Relaxed structures from a DFT study of the fcc Al(111) / 8 C atoms per nm² / fcc Al(111) junction

They can include metastable forms and reference structures, such as a clean host or a free molecule. Learned potentials proposed many of the starting structures, and made any amorphous part.

The stack (Al90C5), relaxed in r2SCAN under constraints:
95
Lattice="8.4739 0 0 -4.237 7.3387 0 0 0 35" pbc="T T F"
Al 0 1.631 6.5
Al 2.825 1.631 6.5
Al 5.649 1.631 6.5
Al -1.412 4.077 6.5
Al 1.412 4.077 6.5
Al 4.237 4.077 6.5
Al -2.825 6.523 6.5
Al 0 6.523 6.5
Al 2.825 6.523 6.5
Al 1.412 0.815 8.806
Al 4.237 0.815 8.806
Al 7.062 0.815 8.806
Al 0 3.262 8.806
Al 2.825 3.262 8.806
Al 5.649 3.262 8.806
Al -1.412 5.708 8.806
Al 1.412 5.708 8.806
Al 4.237 5.708 8.806
Al 2.818 0.005 11.105
Al 5.66 0.012 11.139
Al 8.465 0.007 11.133
Al -1.411 2.444 11.133
Al 1.397 2.446 11.132
Al 4.241 2.45 11.114
Al -2.825 4.898 11.126
Al -0.005 4.889 11.103
Al 2.828 4.903 11.115
Al 2.818 1.633 13.403
Al -1.417 4.069 13.437
Al 1.412 4.065 13.401
Al 4.244 4.08 13.412
Al -2.835 6.517 13.439
Al 0.005 6.527 13.387
Al 0 1.628 13.49
Al 5.655 1.624 13.465
Al 2.827 6.527 13.466
Al 4.187 0.762 15.698
Al 2.877 3.282 15.709
Al -1.443 5.684 15.669
Al 1.348 5.678 15.706
Al 1.445 0.827 15.766
Al 0.03 3.276 15.767
Al 5.633 3.266 15.783
Al 4.237 5.683 15.783
Al 7.049 0.801 15.852
C -1.43 2.48 16.958
C 1.526 2.505 16.963
C -2.82 4.889 16.965
C -4.208 7.298 16.959
C 1.308 7.273 16.958
Al 0.022 1.639 18.069
Al -1.402 4.093 18.144
Al -2.8 6.516 18.143
Al 5.627 1.613 18.156
Al 2.888 1.686 18.229
Al 1.49 4.102 18.219
Al -0.045 6.502 18.219
Al 2.804 6.508 18.156
Al 4.281 4.099 18.264
Al 7.062 0.816 20.437
Al 1.407 0.821 20.472
Al 4.239 0.813 20.538
Al -0.001 3.259 20.468
Al 5.662 3.261 20.501
Al -1.415 5.71 20.531
Al 1.407 5.715 20.541
Al 4.241 5.721 20.501
Al 2.825 3.262 20.555
Al -0.011 1.647 22.789
Al 2.806 1.646 22.847
Al 5.65 1.647 22.822
Al -1.417 4.089 22.824
Al 1.396 4.094 22.846
Al 4.238 4.102 22.849
Al -2.837 6.548 22.822
Al -0.011 6.539 22.847
Al 2.817 6.55 22.822
Al -0.008 0.013 25.138
Al 2.817 0.013 25.138
Al 5.641 0.013 25.138
Al -1.42 2.459 25.138
Al 1.404 2.459 25.138
Al 4.229 2.459 25.138
Al -2.833 4.905 25.138
Al -0.008 4.905 25.138
Al 2.817 4.905 25.138
Al 1.404 0.828 27.444
Al 4.229 0.828 27.444
Al 7.054 0.828 27.444
Al -0.008 3.274 27.444
Al 2.817 3.274 27.444
Al 5.641 3.274 27.444
Al -1.42 5.721 27.444
Al 1.404 5.721 27.444
Al 4.229 5.721 27.444

The stack (Al89C5), relaxed in r2SCAN under constraints:
94
Lattice="8.4739 0 0 -4.237 7.3387 0 0 0 35" pbc="T T F"
Al 0 1.631 6.5
Al 2.825 1.631 6.5
Al 5.649 1.631 6.5
Al -1.412 4.077 6.5
Al 1.412 4.077 6.5
Al 4.237 4.077 6.5
Al -2.825 6.523 6.5
Al 0 6.523 6.5
Al 2.825 6.523 6.5
Al 1.412 0.815 8.806
Al 4.237 0.815 8.806
Al 7.062 0.815 8.806
Al 0 3.262 8.806
Al 2.825 3.262 8.806
Al 5.649 3.262 8.806
Al -1.412 5.708 8.806
Al 1.412 5.708 8.806
Al 4.237 5.708 8.806
Al 5.656 0 11.147
Al 8.466 0 11.147
Al -1.413 2.456 11.104
Al 1.401 2.465 11.102
Al 4.247 2.465 11.102
Al -2.828 4.914 11.121
Al 0.002 4.914 11.121
Al 2.824 4.921 11.129
Al -1.413 7.335 11.11
Al 2.823 1.63 13.308
Al -0.013 1.628 13.404
Al 5.66 1.628 13.404
Al -1.414 4.115 13.415
Al 1.409 4.107 13.416
Al 4.237 4.107 13.416
Al -2.835 6.533 13.468
Al 0.007 6.533 13.468
Al 2.823 6.535 13.579
Al 2.822 3.178 15.632
Al -0.008 3.287 15.641
Al 5.653 3.287 15.641
Al 1.489 0.905 15.713
Al 4.155 0.905 15.713
Al -1.415 5.685 15.78
Al 7.059 0.9 15.964
Al 1.471 5.752 16.023
Al 4.173 5.751 16.023
C 0.156 0.173 16.947
C 5.488 0.173 16.948
C 2.822 4.631 16.913
C -0.02 4.838 16.964
C 5.664 4.838 16.964
Al -1.415 3.966 18.094
Al 1.42 4.016 18.132
Al 4.224 4.016 18.132
Al -2.848 6.514 18.178
Al 0.018 6.514 18.178
Al 0.011 1.589 18.311
Al 2.822 1.591 18.323
Al 5.632 1.59 18.311
Al 7.058 0.776 20.544
Al 0 3.26 20.534
Al 2.821 3.259 20.538
Al 5.642 3.26 20.534
Al -1.416 5.686 20.473
Al 1.419 5.689 20.462
Al 4.223 5.689 20.462
Al 1.405 0.784 20.566
Al 4.237 0.784 20.566
Al 1.408 2.432 22.841
Al 4.233 2.432 22.841
Al 7.057 2.432 22.832
Al -0.006 4.88 22.797
Al 2.82 4.868 22.828
Al 5.647 4.88 22.797
Al -1.417 7.307 22.84
Al 1.408 7.31 22.835
Al 4.232 7.31 22.835
Al -0.005 1.622 25.138
Al 2.82 1.622 25.138
Al 5.644 1.622 25.138
Al -1.417 4.068 25.138
Al 1.407 4.068 25.138
Al 4.232 4.068 25.138
Al -2.83 6.514 25.138
Al -0.005 6.514 25.138
Al 2.82 6.514 25.138
Al 1.407 0.807 27.444
Al 4.232 0.807 27.444
Al 7.057 0.807 27.444
Al -0.005 3.253 27.444
Al 2.82 3.253 27.444
Al 5.644 3.253 27.444
Al -1.417 5.699 27.444
Al 1.407 5.699 27.444
Al 4.232 5.699 27.444

The stack (Al88C5), relaxed in r2SCAN under constraints:
93
Lattice="8.4739 0 0 -4.237 7.3387 0 0 0 35" pbc="T T F"
Al 0 1.631 6.5
Al 2.825 1.631 6.5
Al 5.649 1.631 6.5
Al -1.412 4.077 6.5
Al 1.412 4.077 6.5
Al 4.237 4.077 6.5
Al -2.825 6.523 6.5
Al 0 6.523 6.5
Al 2.825 6.523 6.5
Al 1.412 0.815 8.806
Al 4.237 0.815 8.806
Al 7.062 0.815 8.806
Al 0 3.262 8.806
Al 2.825 3.262 8.806
Al 5.649 3.262 8.806
Al -1.412 5.708 8.806
Al 1.412 5.708 8.806
Al 4.237 5.708 8.806
Al 2.831 0.019 11.107
Al 5.66 0.029 11.111
Al 1.427 2.437 11.085
Al 7.039 2.456 11.132
Al -0.008 4.879 11.105
Al 2.855 4.893 11.128
Al 5.643 4.887 11.144
Al 4.24 7.332 11.073
Al 4.25 2.461 11.171
Al 1.436 4.033 13.328
Al 0.023 6.541 13.324
Al -0.004 1.59 13.357
Al -2.839 6.534 13.397
Al 2.838 6.52 13.406
Al 2.879 1.618 13.481
Al -1.437 4.088 13.46
Al 5.675 1.628 13.568
Al 4.25 4.063 13.599
Al 0.066 3.156 15.514
Al 1.484 5.506 15.54
Al -1.531 5.796 15.623
Al 1.434 0.839 15.677
Al 7.171 0.829 15.801
Al 2.814 3.173 15.931
Al 4.206 5.79 15.882
Al 4.382 0.578 15.98
Al 5.725 3.296 15.986
C 0.025 6.018 16.775
C 2.746 4.924 16.953
C 4.288 2.277 17.133
C -1.096 2.636 17.085
C -2.783 5.079 17.125
Al -0.984 4.57 17.931
Al 4.152 4.171 18.123
Al 1.548 6.063 18.08
Al 5.928 1.595 18.182
Al 0.281 1.791 18.225
Al -2.829 6.727 18.247
Al 2.886 1.572 18.336
Al 5.757 0.078 20.45
Al 0.145 4.961 20.374
Al 2.971 0.028 20.482
Al 0.064 0.094 20.46
Al -1.297 2.56 20.518
Al 1.556 2.591 20.478
Al 4.376 2.555 20.523
Al -2.701 4.974 20.487
Al 2.936 5.005 20.498
Al 1.53 0.91 22.745
Al 4.358 0.903 22.804
Al 7.184 0.915 22.792
Al 0.127 3.365 22.793
Al 2.952 3.354 22.804
Al 5.773 3.362 22.8
Al -1.286 5.791 22.787
Al 1.528 5.81 22.803
Al 4.366 5.813 22.786
Al 0.126 1.719 25.099
Al 2.951 1.719 25.099
Al 5.776 1.719 25.099
Al -1.286 4.165 25.099
Al 1.539 4.165 25.099
Al 4.363 4.165 25.099
Al -2.698 6.611 25.099
Al 0.126 6.611 25.099
Al 2.951 6.611 25.099
Al 0.126 0.088 27.405
Al 2.951 0.088 27.405
Al 5.776 0.088 27.405
Al -1.286 2.534 27.405
Al 1.539 2.534 27.405
Al 4.363 2.534 27.405
Al -2.698 4.981 27.405
Al 0.126 4.981 27.405
Al 2.951 4.981 27.405

One of the parted halves (Al44), relaxed in r2SCAN with the first 18 atoms held:
44
Lattice="8.4739 0 0 -4.237 7.3387 0 0 0 35" pbc="T T F"
Al 0 1.631 6.5
Al 2.825 1.631 6.5
Al 5.649 1.631 6.5
Al -1.412 4.077 6.5
Al 1.412 4.077 6.5
Al 4.237 4.077 6.5
Al -2.825 6.523 6.5
Al 0 6.523 6.5
Al 2.825 6.523 6.5
Al 1.412 0.815 8.806
Al 4.237 0.815 8.806
Al 7.062 0.815 8.806
Al 0 3.262 8.806
Al 2.825 3.262 8.806
Al 5.649 3.262 8.806
Al -1.412 5.708 8.806
Al 1.412 5.708 8.806
Al 4.237 5.708 8.806
Al -0.001 0.005 11.126
Al 2.825 0.008 11.129
Al 5.651 0.006 11.126
Al 1.412 2.448 11.125
Al 4.236 2.448 11.126
Al -1.413 2.456 11.133
Al -2.824 4.9 11.133
Al -0.001 4.901 11.134
Al 2.825 4.909 11.117
Al 0.006 1.63 13.439
Al 5.644 1.631 13.439
Al -1.413 4.074 13.437
Al -2.828 6.524 13.432
Al 0.004 6.525 13.434
Al 2.825 6.527 13.433
Al 2.825 1.644 13.467
Al 1.42 4.078 13.469
Al 4.228 4.078 13.468
Al 1.398 0.786 15.775
Al 4.251 0.788 15.776
Al 7.063 0.793 15.801
Al -0.01 3.248 15.766
Al 5.656 3.246 15.767
Al -1.414 5.706 15.765
Al 1.402 5.708 15.777
Al 4.244 5.708 15.774

One of the parted halves (Al46C5), relaxed in r2SCAN with the first 18 atoms held:
51
Lattice="8.4739 0 0 -4.237 7.3387 0 0 0 35" pbc="T T F"
Al -0.013 1.621 25.138
Al 2.812 1.621 25.138
Al 5.637 1.621 25.138
Al -1.425 4.067 25.138
Al 1.4 4.067 25.138
Al 4.224 4.067 25.138
Al -2.837 6.514 25.138
Al -0.013 6.514 25.138
Al 2.812 6.514 25.138
Al 1.4 0.806 27.444
Al 4.224 0.806 27.444
Al 7.049 0.806 27.444
Al -0.013 3.252 27.444
Al 2.812 3.252 27.444
Al 5.637 3.252 27.444
Al -1.425 5.698 27.444
Al 1.4 5.698 27.444
Al 4.224 5.698 27.444
Al 6.37 1.807 16.317
Al 0.187 6.426 16.339
Al 0.686 3.846 16.631
C 2.993 0.167 17.101
C -0.24 2.152 17.054
C 1.789 7.311 17.172
Al 1.807 1.652 17.484
C 2.481 3.526 17.591
Al 4.517 3.81 17.625
Al 2.419 5.505 17.921
Al 7.882 0.388 17.982
Al -2.182 6.072 18.045
C 4.362 5.827 18.069
Al 4.532 0.872 18.189
Al -1.275 3.437 18.429
Al 2.621 3.235 19.723
Al 4.234 5.709 20.144
Al 1.385 0.844 20.396
Al 5.409 3.202 20.443
Al 7.004 0.896 20.528
Al 1.411 5.723 20.542
Al -1.398 5.664 20.584
Al 4.164 0.821 20.725
Al 0.032 3.269 20.703
Al 4.234 7.281 22.746
Al 1.448 2.411 22.846
Al 7.036 2.427 22.85
Al 2.838 4.85 22.778
Al 5.611 4.859 22.779
Al 4.217 2.447 22.863
Al 0.001 4.873 22.87
Al -1.461 7.302 22.858
Al 1.434 7.305 22.865

One of the parted halves (Al54C5), relaxed in r2SCAN with the first 18 atoms held:
59
Lattice="8.4739 0 0 -4.237 7.3387 0 0 0 35" pbc="T T F"
Al 0 1.631 6.5
Al 2.825 1.631 6.5
Al 5.649 1.631 6.5
Al -1.412 4.077 6.5
Al 1.412 4.077 6.5
Al 4.237 4.077 6.5
Al -2.825 6.523 6.5
Al 0 6.523 6.5
Al 2.825 6.523 6.5
Al 1.412 0.815 8.806
Al 4.237 0.815 8.806
Al 7.062 0.815 8.806
Al 0 3.262 8.806
Al 2.825 3.262 8.806
Al 5.649 3.262 8.806
Al -1.412 5.708 8.806
Al 1.412 5.708 8.806
Al 4.237 5.708 8.806
Al 2.827 0.002 11.12
Al 5.655 0.004 11.105
Al 1.439 2.446 11.118
Al -1.414 2.455 11.103
Al 4.237 2.462 11.145
Al 0.008 4.895 11.103
Al 2.851 4.878 11.115
Al 5.641 4.893 11.136
Al -4.22 7.325 11.106
Al 0.017 1.617 13.351
Al 5.627 1.645 13.404
Al -1.434 4.085 13.403
Al 1.446 4.08 13.38
Al -0.008 6.522 13.388
Al 2.834 6.483 13.375
Al 2.858 1.628 13.484
Al -2.801 6.493 13.468
Al 4.252 4.065 13.594
Al 7.043 0.774 15.534
Al 0.025 3.287 15.536
Al 1.435 0.805 15.729
Al 1.384 5.72 15.686
Al 4.293 0.713 15.884
Al 2.873 3.268 15.906
Al 4.25 5.642 15.904
Al -1.29 5.704 15.883
Al 5.801 3.174 16.018
C 8.423 0.05 16.795
C 1.328 2.455 16.821
C 4.304 2.315 17.092
C -2.675 4.9 17.092
C 2.642 4.989 17.063
Al -0.295 1.786 17.784
Al 1.265 4.021 18.123
Al 2.788 6.673 18.106
Al 2.688 1.72 18.262
Al 4.163 4.106 18.274
Al -2.989 6.582 18.26
Al 5.519 1.625 18.596
Al -1.481 4.187 18.605
Al -0.253 6.657 18.697

One of the parted halves (Al36), relaxed in r2SCAN with the first 18 atoms held:
36
Lattice="8.4739 0 0 -4.237 7.3387 0 0 0 35" pbc="T T F"
Al -0.013 1.621 25.138
Al 2.812 1.621 25.138
Al 5.637 1.621 25.138
Al -1.425 4.067 25.138
Al 1.4 4.067 25.138
Al 4.224 4.067 25.138
Al -2.837 6.514 25.138
Al -0.013 6.514 25.138
Al 2.812 6.514 25.138
Al 1.4 0.806 27.444
Al 4.224 0.806 27.444
Al 7.049 0.806 27.444
Al -0.013 3.252 27.444
Al 2.812 3.252 27.444
Al 5.637 3.252 27.444
Al -1.425 5.698 27.444
Al 1.4 5.698 27.444
Al 4.224 5.698 27.444
Al 1.4 0.796 20.53
Al 4.225 0.796 20.529
Al 7.049 0.796 20.529
Al -0.013 3.243 20.529
Al 2.812 3.242 20.529
Al 5.637 3.243 20.53
Al -1.425 5.689 20.529
Al 1.4 5.689 20.53
Al 4.224 5.688 20.529
Al 1.4 2.427 22.846
Al 4.224 2.427 22.846
Al 7.049 2.426 22.846
Al -0.013 4.873 22.846
Al 2.812 4.872 22.846
Al 5.637 4.873 22.846
Al -1.425 7.319 22.846
Al 1.4 7.319 22.846
Al 4.225 7.319 22.846

One of the parted halves (Al44C), relaxed in r2SCAN with the first 18 atoms held:
45
Lattice="8.4739 0 0 -4.237 7.3387 0 0 0 35" pbc="T T F"
Al 0 1.631 6.5
Al 2.825 1.631 6.5
Al 5.649 1.631 6.5
Al -1.412 4.077 6.5
Al 1.412 4.077 6.5
Al 4.237 4.077 6.5
Al -2.825 6.523 6.5
Al 0 6.523 6.5
Al 2.825 6.523 6.5
Al 1.412 0.815 8.806
Al 4.237 0.815 8.806
Al 7.062 0.815 8.806
Al 0 3.262 8.806
Al 2.825 3.262 8.806
Al 5.649 3.262 8.806
Al -1.412 5.708 8.806
Al 1.412 5.708 8.806
Al 4.237 5.708 8.806
Al 2.825 0.005 11.117
Al -1.412 2.46 11.103
Al 1.412 2.451 11.1
Al 4.238 2.451 11.1
Al -2.82 4.889 11.119
Al -0.005 4.889 11.119
Al 2.825 4.925 11.128
Al 1.431 7.334 11.136
Al 4.218 7.334 11.136
Al -0.007 1.634 13.405
Al 5.656 1.634 13.404
Al 2.825 1.67 13.383
Al -1.412 4.083 13.424
Al -2.824 6.525 13.411
Al -0.001 6.525 13.412
Al 1.395 4.058 13.451
Al 4.254 4.058 13.45
Al 2.824 6.495 13.728
Al 1.493 0.946 15.678
Al 4.155 0.944 15.678
Al -0.032 3.265 15.749
Al 5.678 3.265 15.748
Al 7.061 1.033 15.809
Al 1.138 5.599 15.828
Al 4.513 5.603 15.827
Al -1.411 5.818 15.751
C 2.825 6.464 15.837

One of the parted halves (Al46C4), relaxed in r2SCAN with the first 18 atoms held:
50
Lattice="8.4739 0 0 -4.237 7.3387 0 0 0 35" pbc="T T F"
Al -0.013 1.621 25.138
Al 2.812 1.621 25.138
Al 5.637 1.621 25.138
Al -1.425 4.067 25.138
Al 1.4 4.067 25.138
Al 4.224 4.067 25.138
Al -2.837 6.514 25.138
Al -0.013 6.514 25.138
Al 2.812 6.514 25.138
Al 1.4 0.806 27.444
Al 4.224 0.806 27.444
Al 7.049 0.806 27.444
Al -0.013 3.252 27.444
Al 2.812 3.252 27.444
Al 5.637 3.252 27.444
Al -1.425 5.698 27.444
Al 1.4 5.698 27.444
Al 4.224 5.698 27.444
Al 0.778 3.158 16.131
Al 5.82 1.773 16.727
C -0.874 2.376 16.822
Al 0.157 5.648 16.796
C 5.038 0.102 17.068
C 2.162 2.287 17.394
Al 3.18 0.495 17.807
Al 3.961 3.269 17.948
C -1.586 5.808 17.86
Al 4.918 5.976 18.041
Al 0.303 1.394 18.085
Al -1.453 3.809 18.071
Al 2.274 6.703 18.216
Al 1.544 3.987 18.513
Al -1.403 5.793 19.992
Al 5.616 3.234 20.418
Al 1.399 0.779 20.527
Al 4.228 0.83 20.48
Al 7.044 0.805 20.499
Al -0.068 3.234 20.493
Al 1.365 5.715 20.623
Al 4.232 5.659 20.619
Al 2.858 3.231 20.661
Al 1.391 2.405 22.848
Al 7.041 2.423 22.808
Al -2.796 4.859 22.796
Al -0.041 4.859 22.811
Al -1.409 7.266 22.796
Al 1.407 7.316 22.846
Al 4.224 7.314 22.826
Al 4.248 2.402 22.853
Al 2.805 4.864 22.868

One of the parted halves (Al44), relaxed in r2SCAN with the first 18 atoms held:
44
Lattice="8.4739 0 0 -4.237 7.3387 0 0 0 35" pbc="T T F"
Al 0 1.631 6.5
Al 2.825 1.631 6.5
Al 5.649 1.631 6.5
Al -1.412 4.077 6.5
Al 1.412 4.077 6.5
Al 4.237 4.077 6.5
Al -2.825 6.523 6.5
Al 0 6.523 6.5
Al 2.825 6.523 6.5
Al 1.412 0.815 8.806
Al 4.237 0.815 8.806
Al 7.062 0.815 8.806
Al 0 3.262 8.806
Al 2.825 3.262 8.806
Al 5.649 3.262 8.806
Al -1.412 5.708 8.806
Al 1.412 5.708 8.806
Al 4.237 5.708 8.806
Al -0.001 0.005 11.126
Al 2.825 0.008 11.129
Al 5.651 0.006 11.126
Al 1.412 2.448 11.125
Al 4.236 2.448 11.126
Al -1.413 2.456 11.133
Al -2.824 4.901 11.132
Al -0.001 4.901 11.134
Al 2.824 4.909 11.117
Al 0.006 1.63 13.438
Al 5.645 1.631 13.439
Al -1.413 4.074 13.437
Al -2.828 6.524 13.432
Al 0.004 6.525 13.434
Al 2.825 6.527 13.434
Al 2.825 1.644 13.468
Al 1.42 4.078 13.469
Al 4.228 4.078 13.467
Al 1.397 0.784 15.775
Al 4.251 0.787 15.776
Al 7.063 0.794 15.802
Al -0.011 3.248 15.765
Al 5.656 3.246 15.767
Al -1.414 5.706 15.765
Al 1.403 5.708 15.777
Al 4.243 5.707 15.774

One of the parted halves (Al46C5), relaxed in r2SCAN with the first 18 atoms held:
51
Lattice="8.4739 0 0 -4.237 7.3387 0 0 0 35" pbc="T T F"
Al -0.013 1.621 25.138
Al 2.812 1.621 25.138
Al 5.637 1.621 25.138
Al -1.425 4.067 25.138
Al 1.4 4.067 25.138
Al 4.224 4.067 25.138
Al -2.837 6.514 25.138
Al -0.013 6.514 25.138
Al 2.812 6.514 25.138
Al 1.4 0.806 27.444
Al 4.224 0.806 27.444
Al 7.049 0.806 27.444
Al -0.013 3.252 27.444
Al 2.812 3.252 27.444
Al 5.637 3.252 27.444
Al -1.425 5.698 27.444
Al 1.4 5.698 27.444
Al 4.224 5.698 27.444
Al -2.811 6.952 16.118
Al 2.921 1.624 16.681
C 3.186 3.513 16.882
Al 2.983 5.379 16.924
C 3.87 7.089 17.054
C -1.938 5.576 17.238
C 4.393 0.962 17.941
Al -0.338 6.418 17.873
Al 6.258 0.21 17.981
Al 0.096 1.477 18.059
Al 4.577 2.919 18.119
Al -1.478 3.858 18.117
C 1.408 5.608 18.1
Al 1.594 3.639 18.152
Al -3.291 6.226 18.517
Al 4.221 0.877 20.064
Al 1.436 5.695 20.157
Al 1.414 0.811 20.459
Al 7.077 0.855 20.499
Al 0.009 3.265 20.529
Al 2.809 3.199 20.614
Al 5.666 3.312 20.553
Al -1.356 5.729 20.594
Al 4.142 5.644 20.747
Al 1.364 7.294 22.733
Al 8.46 0.008 22.838
Al 1.389 2.404 22.837
Al 4.246 2.385 22.831
Al 7.051 2.424 22.838
Al 0.012 4.875 22.816
Al -1.422 7.334 22.829
Al 2.756 4.875 22.891
Al 5.646 4.853 22.858
